Relaxed structures: Al0.125Ga0.875As/GaAs on AlAs(001)

Each layer is strained to the substrate's lattice, and an alloy is one quasirandom cell.

A superlattice of the two layers (Al4As48Ga44), relaxed in r2SCAN:
96
Lattice="8.0115 0 0 0 8.0115 0 0 0 33.8359" pbc="T T T"
Ga 0 4.007 0.701
Ga 4.006 4.008 0.704
Ga 4.005 8.01 0.706
Al 8.01 8.009 0.704
As 2.001 0 2.115
As 6.01 0.001 2.115
As 2.003 4.006 2.115
As 6.009 4.004 2.116
Ga 2.005 2.003 3.529
Al 6.006 2.002 3.526
Ga 2.005 6.009 3.526
Ga 6.007 6.008 3.524
As 4.007 2.004 4.937
As 8.01 2.003 4.935
As 0 6.009 4.936
As 4.006 6.008 4.937
Ga 0.002 0 6.347
Ga 4.004 0 6.347
Ga 0.002 4.006 6.347
Ga 4.004 4.006 6.347
As 6.009 0 7.756
As 2.004 4.007 7.756
As 6.008 4.006 7.754
As 2.003 8.01 7.758
Ga 2.003 2.005 9.165
Ga 6.009 2.005 9.165
Ga 2.003 6.007 9.165
Ga 6.009 6.007 9.165
As 0 2.001 10.577
As 4.006 2.003 10.576
As 0.001 6.01 10.575
As 4.005 6.009 10.575
Ga 0 4.007 11.983
Ga 4.006 4.008 11.986
Ga 4.005 8.01 11.988
Al 8.01 8.009 11.986
As 2.001 0 13.396
As 6.01 0.001 13.397
As 2.003 4.006 13.397
As 6.009 4.004 13.397
Ga 2.005 2.003 14.811
Al 6.006 2.002 14.808
Ga 2.005 6.009 14.808
Ga 6.007 6.008 14.806
As 4.007 2.004 16.218
As 8.01 2.003 16.217
As 0 6.009 16.217
As 4.006 6.008 16.219
Ga 0 0 17.627
Ga 4.006 0 17.627
Ga 0 4.006 17.627
Ga 4.006 4.006 17.627
As 2.003 0 19.036
As 6.009 0 19.036
As 2.003 4.006 19.036
As 6.009 4.006 19.036
Ga 2.003 2.003 20.446
Ga 6.009 2.003 20.446
Ga 2.003 6.009 20.446
Ga 6.009 6.009 20.446
As 0 2.003 21.855
As 4.006 2.003 21.855
As 0 6.009 21.855
As 4.006 6.009 21.855
Ga 0 0 23.265
Ga 4.006 0 23.265
Ga 0 4.006 23.265
Ga 4.006 4.006 23.265
As 2.003 0 24.674
As 6.009 0 24.674
As 2.003 4.006 24.674
As 6.009 4.006 24.674
Ga 2.003 2.003 26.084
Ga 6.009 2.003 26.084
Ga 2.003 6.009 26.084
Ga 6.009 6.009 26.084
As 0 2.003 27.493
As 4.006 2.003 27.493
As 0 6.009 27.493
As 4.006 6.009 27.493
Ga 0 0 28.903
Ga 4.006 0 28.903
Ga 0 4.006 28.903
Ga 4.006 4.006 28.903
As 2.003 0 30.312
As 6.009 0 30.312
As 2.003 4.006 30.312
As 6.009 4.006 30.312
Ga 2.003 2.003 31.722
Ga 6.009 2.003 31.722
Ga 2.003 6.009 31.722
Ga 6.009 6.009 31.722
As 0 2.003 33.131
As 4.006 2.003 33.131
As 0 6.009 33.131
As 4.006 6.009 33.131
